Relaxed structures from a DFT study of the etch step (*Si)2(*SiH)SiF + HF(g) + H2O(g) → (*Si)2SiF2 + *SiH2 + H2O(g) (HF breaking the Si-Si dimer bond, with H2O as the proton's relay; biaxially strained by -2%) on Si(100)-(2×1), with one H on each dimer atom

They can include metastable forms, forms that only their symmetry keeps from distorting, and reference structures, such as a clean host or a free molecule. Many lattices were held, and may come from another functional. Learned potentials proposed many of the starting structures, and made any amorphous part.

A slab (1 F, 23 H and 56 Si atoms), relaxed in r2SCAN+rVV10 with the first 32 atoms held:
80
Lattice="10.6541 0 0 0 10.6541 0 0 0 27.5" pbc="T T F"
H 0.79 0.79 6.005
H 6.115 0.787 6
H 1.874 1.874 6.005
H 7.203 1.876 6
H 3.453 3.453 6.005
H 8.778 3.451 6
H 4.537 4.537 6.005
H 9.867 4.54 6
H 0.787 6.115 6
H 6.117 6.117 6.005
H 1.876 7.203 6
H 7.201 7.201 6.005
H 3.451 8.778 6
H 8.78 8.78 6.005
H 4.54 9.867 6
H 9.864 9.864 6.005
Si 0 0 6.928
Si 5.327 0 6.928
Si 2.663 2.663 6.928
Si 7.99 2.663 6.928
Si 0 5.327 6.928
Si 5.327 5.327 6.928
Si 2.663 7.99 6.928
Si 7.99 7.99 6.928
Si 3.995 1.332 8.287
Si 9.322 1.332 8.287
Si 1.332 3.995 8.287
Si 6.659 3.995 8.287
Si 3.995 6.659 8.287
Si 9.322 6.659 8.287
Si 1.332 9.322 8.287
Si 6.659 9.322 8.287
Si 7.969 0.022 9.664
Si 5.352 2.639 9.664
Si 10.632 2.686 9.664
Si 2.642 5.349 9.664
Si 8.011 5.305 9.664
Si 0.024 7.967 9.664
Si 5.304 8.013 9.664
Si 2.686 10.634 9.664
Si 1.333 1.334 10.966
Si 3.996 3.993 10.962
Si 6.656 6.657 10.966
Si 9.323 9.321 10.963
Si 6.661 1.329 11.118
Si 9.321 3.995 11.112
Si 1.333 6.658 11.116
Si 3.995 9.324 11.113
Si 2.671 2.663 12.307
Si 5.328 5.318 12.306
Si 7.992 7.988 12.301
Si 0.002 10.652 12.302
Si 7.996 2.661 12.53
Si 10.65 5.327 12.527
Si 2.664 7.994 12.527
Si 5.329 10.649 12.531
Si 9.394 1.261 13.8
Si 3.933 1.392 13.803
Si 1.388 3.925 13.797
Si 6.599 4.057 13.803
Si 4.066 6.601 13.796
Si 9.256 6.726 13.8
Si 6.729 9.251 13.801
Si 1.266 9.389 13.801
Si 4.856 3.134 15.048
Si 3.157 4.834 15.016
Si 7.511 5.807 15.049
Si 10.174 8.471 15.05
Si 8.477 10.167 15.047
Si 2.184 0.479 15.05
Si 0.486 2.174 15.052
Si 5.816 7.504 15.051
H 2.581 0.081 16.432
H 0.086 2.573 16.431
H 5.235 2.756 16.44
H 7.909 5.41 16.431
H 5.416 7.903 16.431
H 10.571 8.073 16.431
H 8.079 10.566 16.428
F 2.728 5.263 16.513

A slab (2 F, 26 H, 1 O and 56 Si atoms), relaxed in r2SCAN+rVV10 with the first 32 atoms held:
85
Lattice="10.6541 0 0 0 10.6541 0 0 0 27.5" pbc="T T F"
H 0.79 0.79 6.005
H 6.115 0.787 6
H 1.874 1.874 6.005
H 7.203 1.876 6
H 3.453 3.453 6.005
H 8.778 3.451 6
H 4.537 4.537 6.005
H 9.867 4.54 6
H 0.787 6.115 6
H 6.117 6.117 6.005
H 1.876 7.203 6
H 7.201 7.201 6.005
H 3.451 8.778 6
H 8.78 8.78 6.005
H 4.54 9.867 6
H 9.864 9.864 6.005
Si 0 0 6.928
Si 5.327 0 6.928
Si 2.663 2.663 6.928
Si 7.99 2.663 6.928
Si 0 5.327 6.928
Si 5.327 5.327 6.928
Si 2.663 7.99 6.928
Si 7.99 7.99 6.928
Si 3.995 1.332 8.287
Si 9.322 1.332 8.287
Si 1.332 3.995 8.287
Si 6.659 3.995 8.287
Si 3.995 6.659 8.287
Si 9.322 6.659 8.287
Si 1.332 9.322 8.287
Si 6.659 9.322 8.287
Si 7.967 0.026 9.662
Si 5.351 2.642 9.666
Si 10.627 2.688 9.662
Si 2.645 5.35 9.664
Si 8.007 5.307 9.665
Si 0.026 7.967 9.664
Si 5.304 8.008 9.665
Si 2.687 10.63 9.663
Si 1.328 1.331 10.956
Si 4.002 4 10.968
Si 6.65 6.652 10.974
Si 9.323 9.325 10.956
Si 6.66 1.333 11.118
Si 9.317 3.996 11.112
Si 1.341 6.66 11.115
Si 3.995 9.317 11.114
Si 2.663 2.662 12.288
Si 5.328 5.317 12.334
Si 7.988 7.997 12.29
Si 0.004 10.65 12.298
Si 7.99 2.666 12.536
Si 0 5.328 12.514
Si 2.673 7.986 12.54
Si 5.33 10.645 12.522
Si 9.394 1.263 13.793
Si 3.927 1.391 13.774
Si 1.395 3.93 13.782
Si 6.601 4.051 13.837
Si 4.071 6.598 13.834
Si 9.259 6.732 13.773
Si 6.723 9.248 13.798
Si 1.267 9.388 13.8
Si 2.187 0.484 15.038
Si 0.49 2.18 15.035
Si 4.834 3.115 15.048
Si 3.144 4.825 15.042
Si 7.531 5.826 15.045
Si 10.172 8.468 15.039
Si 8.476 10.167 15.034
Si 5.829 7.511 15.079
H 2.59 0.097 16.421
H 0.086 2.581 16.416
H 5.179 2.624 16.413
H 8.031 5.469 16.404
H 10.559 8.063 16.422
H 8.08 10.571 16.418
F 2.629 5.232 16.513
H 5.449 7.939 16.452
F 5.452 5.186 17.327
H 6.086 4.565 17.691
H 8.032 3.719 17.828
H 6.954 2.629 17.865
O 7.17 3.505 18.205

A slab (2 F, 26 H, 1 O and 56 Si atoms), relaxed in r2SCAN+rVV10 with the first 32 atoms held:
85
Lattice="10.6541 0 0 0 10.6541 0 0 0 27.5" pbc="T T F"
H 0.79 0.79 6.005
H 6.115 0.787 6
H 1.874 1.874 6.005
H 7.203 1.876 6
H 3.453 3.453 6.005
H 8.778 3.451 6
H 4.537 4.537 6.005
H 9.867 4.54 6
H 0.787 6.115 6
H 6.117 6.117 6.005
H 1.876 7.203 6
H 7.201 7.201 6.005
H 3.451 8.778 6
H 8.78 8.78 6.005
H 4.54 9.867 6
H 9.864 9.864 6.005
Si 0 0 6.928
Si 5.327 0 6.928
Si 2.663 2.663 6.928
Si 7.99 2.663 6.928
Si 0 5.327 6.928
Si 5.327 5.327 6.928
Si 2.663 7.99 6.928
Si 7.99 7.99 6.928
Si 3.995 1.332 8.287
Si 9.322 1.332 8.287
Si 1.332 3.995 8.287
Si 6.659 3.995 8.287
Si 3.995 6.659 8.287
Si 9.322 6.659 8.287
Si 1.332 9.322 8.287
Si 6.659 9.322 8.287
Si 7.966 0.027 9.663
Si 5.354 2.638 9.667
Si 10.651 2.677 9.664
Si 7.992 5.314 9.66
Si 2.639 5.355 9.666
Si 0.024 7.969 9.665
Si 5.313 7.99 9.664
Si 2.678 10.647 9.662
Si 1.359 1.352 11.004
Si 4 4.003 10.962
Si 6.635 6.631 11.008
Si 9.323 9.328 10.959
Si 6.661 1.332 11.124
Si 9.317 3.997 11.067
Si 1.335 6.662 11.121
Si 3.991 9.315 11.07
Si 0.007 0.003 12.304
Si 7.986 7.992 12.292
Si 2.712 2.698 12.352
Si 5.302 5.278 12.377
Si 8.016 2.686 12.506
Si 10.613 5.33 12.489
Si 2.672 8.019 12.515
Si 5.308 10.622 12.49
Si 9.389 1.273 13.787
Si 3.957 1.36 13.802
Si 1.327 3.924 13.773
Si 6.636 4.038 13.843
Si 4.075 6.646 13.818
Si 9.244 6.733 13.786
Si 6.714 9.252 13.78
Si 1.259 9.39 13.809
Si 10.145 8.486 15.038
Si 8.464 10.175 15.012
Si 2.185 0.481 15.051
Si 0.476 2.167 15.059
Si 2.555 5.404 15.063
Si 7.538 5.811 15.083
Si 5.846 7.516 15.082
Si 5.488 2.484 15.153
H 6.497 1.465 15.555
F 1.546 6.438 15.769
H 2.575 0.088 16.437
H 0.079 2.578 16.436
H 4.888 3.006 16.397
F 3.189 4.669 16.352
H 8.031 5.443 16.434
H 5.44 7.972 16.442
H 8.09 10.547 16.406
H 10.458 8.145 16.451
H 4.72 5.038 17.501
O 5.648 5.211 17.7
H 5.638 5.926 18.343

A slab (2 F, 26 H, 1 O and 56 Si atoms), relaxed in r2SCAN+rVV10 with the first 32 atoms held:
85
Lattice="10.6541 0 0 0 10.6541 0 0 0 27.5" pbc="T T F"
H 0.79 0.79 6.005
H 6.115 0.787 6
H 1.874 1.874 6.005
H 7.203 1.876 6
H 3.453 3.453 6.005
H 8.778 3.451 6
H 4.537 4.537 6.005
H 9.867 4.54 6
H 0.787 6.115 6
H 6.117 6.117 6.005
H 1.876 7.203 6
H 7.201 7.201 6.005
H 3.451 8.778 6
H 8.78 8.78 6.005
H 4.54 9.867 6
H 9.864 9.864 6.005
Si 0 0 6.928
Si 5.327 0 6.928
Si 2.663 2.663 6.928
Si 7.99 2.663 6.928
Si 0 5.327 6.928
Si 5.327 5.327 6.928
Si 2.663 7.99 6.928
Si 7.99 7.99 6.928
Si 3.995 1.332 8.287
Si 9.322 1.332 8.287
Si 1.332 3.995 8.287
Si 6.659 3.995 8.287
Si 3.995 6.659 8.287
Si 9.322 6.659 8.287
Si 1.332 9.322 8.287
Si 6.659 9.322 8.287
Si 7.969 0.024 9.664
Si 5.353 2.641 9.666
Si 10.628 2.688 9.662
Si 2.644 5.349 9.664
Si 8.006 5.306 9.665
Si 0.025 7.968 9.664
Si 5.304 8.01 9.665
Si 2.687 10.63 9.662
Si 1.329 1.33 10.957
Si 4.003 4 10.966
Si 6.652 6.655 10.973
Si 9.323 9.322 10.961
Si 6.662 1.332 11.12
Si 9.314 3.994 11.112
Si 1.338 6.66 11.115
Si 3.996 9.321 11.115
Si 0.001 -0.001 12.3
Si 2.67 2.658 12.288
Si 5.328 5.32 12.331
Si 7.991 7.992 12.298
Si 7.988 2.667 12.54
Si 10.645 5.333 12.514
Si 2.669 7.991 12.535
Si 5.333 10.646 12.527
Si 9.39 1.261 13.8
Si 3.934 1.396 13.786
Si 1.385 3.922 13.767
Si 6.602 4.064 13.835
Si 4.074 6.612 13.829
Si 9.25 6.724 13.791
Si 6.726 9.245 13.801
Si 1.264 9.388 13.799
Si 2.187 0.485 15.035
Si 0.49 2.179 15.036
Si 3.142 4.823 14.999
Si 10.171 8.467 15.041
Si 8.475 10.165 15.043
Si 4.845 3.126 15.057
Si 7.529 5.813 15.078
Si 5.833 7.51 15.085
H 2.587 0.1 16.422
H 0.104 2.589 16.418
H 5.19 2.687 16.439
H 7.997 5.427 16.434
H 5.434 7.956 16.446
H 10.569 8.068 16.422
H 8.08 10.562 16.427
F 2.601 5.221 16.494
F 5.511 5.288 17.403
H 4.874 4.878 18.002
H 2.982 4.472 18.196
O 3.693 4.258 18.82
H 3.729 3.297 18.856

A slab (2 F, 26 H, 1 O and 56 Si atoms), relaxed in r2SCAN+rVV10 with the first 32 atoms held:
85
Lattice="10.6541 0 0 0 10.6541 0 0 0 27.5" pbc="T T F"
H 0.79 0.79 6.005
H 6.115 0.787 6
H 1.874 1.874 6.005
H 7.203 1.876 6
H 3.453 3.453 6.005
H 8.778 3.451 6
H 4.537 4.537 6.005
H 9.867 4.54 6
H 0.787 6.115 6
H 6.117 6.117 6.005
H 1.876 7.203 6
H 7.201 7.201 6.005
H 3.451 8.778 6
H 8.78 8.78 6.005
H 4.54 9.867 6
H 9.864 9.864 6.005
Si 0 0 6.928
Si 5.327 0 6.928
Si 2.663 2.663 6.928
Si 7.99 2.663 6.928
Si 0 5.327 6.928
Si 5.327 5.327 6.928
Si 2.663 7.99 6.928
Si 7.99 7.99 6.928
Si 3.995 1.332 8.287
Si 9.322 1.332 8.287
Si 1.332 3.995 8.287
Si 6.659 3.995 8.287
Si 3.995 6.659 8.287
Si 9.322 6.659 8.287
Si 1.332 9.322 8.287
Si 6.659 9.322 8.287
Si 7.964 0.022 9.662
Si 5.35 2.638 9.665
Si 10.636 2.686 9.664
Si 2.642 5.345 9.664
Si 8.013 5.305 9.663
Si 0.023 7.966 9.664
Si 5.304 8.017 9.662
Si 2.686 10.635 9.665
Si 1.339 1.339 10.97
Si 3.991 3.986 10.966
Si 6.658 6.663 10.96
Si 9.317 9.32 10.958
Si 6.656 1.326 11.12
Si 9.324 3.994 11.111
Si 1.332 6.653 11.113
Si 3.999 9.329 11.114
Si 10.649 0.002 12.288
Si 2.682 2.651 12.329
Si 5.326 5.324 12.29
Si 7.993 7.986 12.305
Si 5.324 0 12.544
Si 7.995 2.661 12.522
Si 0.003 5.319 12.53
Si 2.663 7.994 12.515
Si 9.399 1.27 13.794
Si 3.939 1.386 13.847
Si 1.393 3.919 13.81
Si 6.591 4.058 13.779
Si 4.056 6.594 13.783
Si 9.26 6.718 13.8
Si 6.728 9.251 13.805
Si 1.263 9.393 13.774
Si 3.161 4.836 15.027
Si 7.516 5.789 15.039
Si 5.82 7.481 15.027
Si 10.192 8.462 15.038
Si 8.498 10.159 15.026
Si 2.17 0.46 15.059
Si 0.487 2.167 15.064
Si 4.871 3.149 15.06
H 0.073 2.562 16.439
H 5.325 2.838 16.441
H 7.897 5.393 16.425
H 5.417 7.854 16.423
H 10.592 8.08 16.423
H 2.497 10.643 16.429
H 8.126 10.56 16.423
F 2.735 5.303 16.511
O 5.26 0.061 16.854
H 6.213 0.198 16.936
H 5.133 9.761 16.939
H 4.229 1.085 17.647
F 3.613 1.703 18.017

A slab (2 F, 26 H, 1 O and 56 Si atoms), relaxed in r2SCAN+rVV10 with the first 32 atoms held:
85
Lattice="10.6541 0 0 0 10.6541 0 0 0 27.5" pbc="T T F"
H 0.79 0.79 6.005
H 6.115 0.787 6
H 1.874 1.874 6.005
H 7.203 1.876 6
H 3.453 3.453 6.005
H 8.778 3.451 6
H 4.537 4.537 6.005
H 9.867 4.54 6
H 0.787 6.115 6
H 6.117 6.117 6.005
H 1.876 7.203 6
H 7.201 7.201 6.005
H 3.451 8.778 6
H 8.78 8.78 6.005
H 4.54 9.867 6
H 9.864 9.864 6.005
Si 0 0 6.928
Si 5.327 0 6.928
Si 2.663 2.663 6.928
Si 7.99 2.663 6.928
Si 0 5.327 6.928
Si 5.327 5.327 6.928
Si 2.663 7.99 6.928
Si 7.99 7.99 6.928
Si 3.995 1.332 8.287
Si 9.322 1.332 8.287
Si 1.332 3.995 8.287
Si 6.659 3.995 8.287
Si 3.995 6.659 8.287
Si 9.322 6.659 8.287
Si 1.332 9.322 8.287
Si 6.659 9.322 8.287
Si 7.965 0.023 9.662
Si 5.348 2.639 9.665
Si 10.634 2.687 9.665
Si 2.642 5.346 9.664
Si 8.013 5.305 9.664
Si 0.024 7.964 9.662
Si 5.305 8.015 9.665
Si 2.686 10.636 9.665
Si 1.339 1.339 10.97
Si 3.994 3.991 10.967
Si 6.658 6.659 10.963
Si 9.319 9.318 10.955
Si 6.655 1.329 11.117
Si 9.324 3.996 11.114
Si 1.332 6.653 11.115
Si 3.997 9.328 11.115
Si 2.674 2.663 12.325
Si 5.329 5.32 12.3
Si 7.993 7.988 12.302
Si 10.653 10.65 12.285
Si 5.325 0.001 12.54
Si 7.989 2.664 12.523
Si 0.001 5.323 12.534
Si 2.666 7.989 12.518
Si 9.389 1.26 13.78
Si 3.94 1.401 13.831
Si 1.398 3.932 13.821
Si 6.589 4.054 13.797
Si 4.064 6.594 13.789
Si 9.255 6.722 13.801
Si 6.725 9.249 13.801
Si 1.264 9.387 13.777
Si 2.176 0.465 15.043
Si 0.478 2.163 15.036
Si 3.163 4.848 15.049
Si 7.507 5.802 15.043
Si 5.812 7.499 15.046
Si 10.178 8.474 15.035
Si 8.48 10.169 15.034
Si 4.865 3.146 15.082
H 2.549 0.002 16.411
H 0.023 2.559 16.404
H 5.319 2.769 16.446
H 7.903 5.406 16.426
H 5.413 7.895 16.427
H 10.582 8.089 16.42
H 8.097 10.574 16.421
F 2.728 5.38 16.506
F 2.791 2.617 17.372
H 2.174 2.115 17.907
H 0.253 1.401 18.235
H 1.274 0.3 18.534
O 1.089 1.234 18.687

A slab (2 F, 26 H, 1 O and 56 Si atoms), relaxed in r2SCAN+rVV10 with the first 32 atoms held:
85
Lattice="10.6541 0 0 0 10.6541 0 0 0 27.5" pbc="T T F"
H 0.79 0.79 6.005
H 6.115 0.787 6
H 1.874 1.874 6.005
H 7.203 1.876 6
H 3.453 3.453 6.005
H 8.778 3.451 6
H 4.537 4.537 6.005
H 9.867 4.54 6
H 0.787 6.115 6
H 6.117 6.117 6.005
H 1.876 7.203 6
H 7.201 7.201 6.005
H 3.451 8.778 6
H 8.78 8.78 6.005
H 4.54 9.867 6
H 9.864 9.864 6.005
Si 0 0 6.928
Si 5.327 0 6.928
Si 2.663 2.663 6.928
Si 7.99 2.663 6.928
Si 0 5.327 6.928
Si 5.327 5.327 6.928
Si 2.663 7.99 6.928
Si 7.99 7.99 6.928
Si 3.995 1.332 8.287
Si 9.322 1.332 8.287
Si 1.332 3.995 8.287
Si 6.659 3.995 8.287
Si 3.995 6.659 8.287
Si 9.322 6.659 8.287
Si 1.332 9.322 8.287
Si 6.659 9.322 8.287
Si 7.968 0.025 9.664
Si 5.353 2.64 9.666
Si 10.629 2.687 9.663
Si 2.645 5.349 9.664
Si 8.008 5.305 9.664
Si 0.025 7.968 9.664
Si 5.304 8.01 9.665
Si 2.687 10.631 9.662
Si 1.329 1.33 10.959
Si 4.002 3.998 10.966
Si 6.652 6.653 10.971
Si 9.322 9.322 10.96
Si 6.661 1.332 11.12
Si 9.315 3.993 11.113
Si 1.338 6.659 11.114
Si 3.997 9.322 11.114
Si 2.671 2.657 12.291
Si 5.33 5.316 12.326
Si 7.989 7.991 12.295
Si 0.001 10.651 12.3
Si 7.989 2.665 12.54
Si 10.647 5.331 12.514
Si 2.669 7.991 12.532
Si 5.332 10.647 12.529
Si 9.39 1.259 13.8
Si 3.934 1.395 13.79
Si 1.385 3.922 13.771
Si 6.602 4.061 13.834
Si 4.076 6.61 13.818
Si 9.25 6.724 13.786
Si 6.726 9.245 13.8
Si 1.264 9.387 13.799
Si 2.186 0.482 15.037
Si 0.488 2.177 15.038
Si 3.147 4.824 14.994
Si 10.171 8.465 15.039
Si 8.476 10.163 15.043
Si 4.847 3.125 15.061
Si 7.531 5.812 15.072
Si 5.833 7.506 15.078
H 2.585 0.093 16.422
H 0.1 2.586 16.42
H 5.187 2.694 16.446
H 8.004 5.429 16.428
H 5.43 7.946 16.441
H 10.568 8.063 16.42
H 8.081 10.559 16.426
F 2.62 5.243 16.49
F 5.589 5.25 17.424
H 4.909 5 18.061
H 2.993 4.752 18.241
O 3.665 4.627 18.929
H 3.624 3.697 19.173

A slab (2 F, 24 H and 56 Si atoms), relaxed in r2SCAN+rVV10 with the first 32 atoms held:
82
Lattice="10.6541 0 0 0 10.6541 0 0 0 27.5" pbc="T T F"
H 0.79 0.79 6.005
H 6.115 0.787 6
H 1.874 1.874 6.005
H 7.203 1.876 6
H 3.453 3.453 6.005
H 8.778 3.451 6
H 4.537 4.537 6.005
H 9.867 4.54 6
H 0.787 6.115 6
H 6.117 6.117 6.005
H 1.876 7.203 6
H 7.201 7.201 6.005
H 3.451 8.778 6
H 8.78 8.78 6.005
H 4.54 9.867 6
H 9.864 9.864 6.005
Si 0 0 6.928
Si 5.327 0 6.928
Si 2.663 2.663 6.928
Si 7.99 2.663 6.928
Si 0 5.327 6.928
Si 5.327 5.327 6.928
Si 2.663 7.99 6.928
Si 7.99 7.99 6.928
Si 3.995 1.332 8.287
Si 9.322 1.332 8.287
Si 1.332 3.995 8.287
Si 6.659 3.995 8.287
Si 3.995 6.659 8.287
Si 9.322 6.659 8.287
Si 1.332 9.322 8.287
Si 6.659 9.322 8.287
Si 7.967 0.023 9.664
Si 5.354 2.637 9.666
Si 10.652 2.677 9.665
Si 7.995 5.313 9.661
Si 2.636 5.355 9.665
Si 0.022 7.969 9.664
Si 5.313 7.992 9.664
Si 2.677 10.65 9.661
Si 1.358 1.353 11.007
Si 3.994 3.997 10.957
Si 6.636 6.631 11.006
Si 9.321 9.323 10.964
Si 6.661 1.329 11.122
Si 9.322 3.997 11.069
Si 1.329 6.661 11.12
Si 3.992 9.32 11.069
Si 0.005 0.003 12.305
Si 7.986 7.986 12.302
Si 2.71 2.698 12.359
Si 5.294 5.279 12.362
Si 8.019 2.681 12.499
Si 10.618 5.325 12.5
Si 2.665 8.025 12.503
Si 5.308 10.624 12.497
Si 9.389 1.271 13.789
Si 3.956 1.362 13.813
Si 1.34 3.928 13.79
Si 6.628 4.032 13.817
Si 4.063 6.649 13.794
Si 9.25 6.73 13.802
Si 6.717 9.254 13.788
Si 1.259 9.392 13.806
Si 10.154 8.487 15.047
Si 8.469 10.173 15.02
Si 2.183 0.478 15.057
Si 0.475 2.167 15.061
Si 2.583 5.404 15.08
Si 7.514 5.807 15.059
Si 5.825 7.514 15.065
Si 5.498 2.489 15.151
H 6.514 1.469 15.536
F 1.563 6.424 15.788
F 3.289 4.693 16.326
H 2.569 0.079 16.44
H 0.074 2.571 16.439
H 4.943 3.04 16.407
H 7.92 5.422 16.442
H 5.422 7.919 16.441
H 8.094 10.548 16.413
H 10.484 8.154 16.456
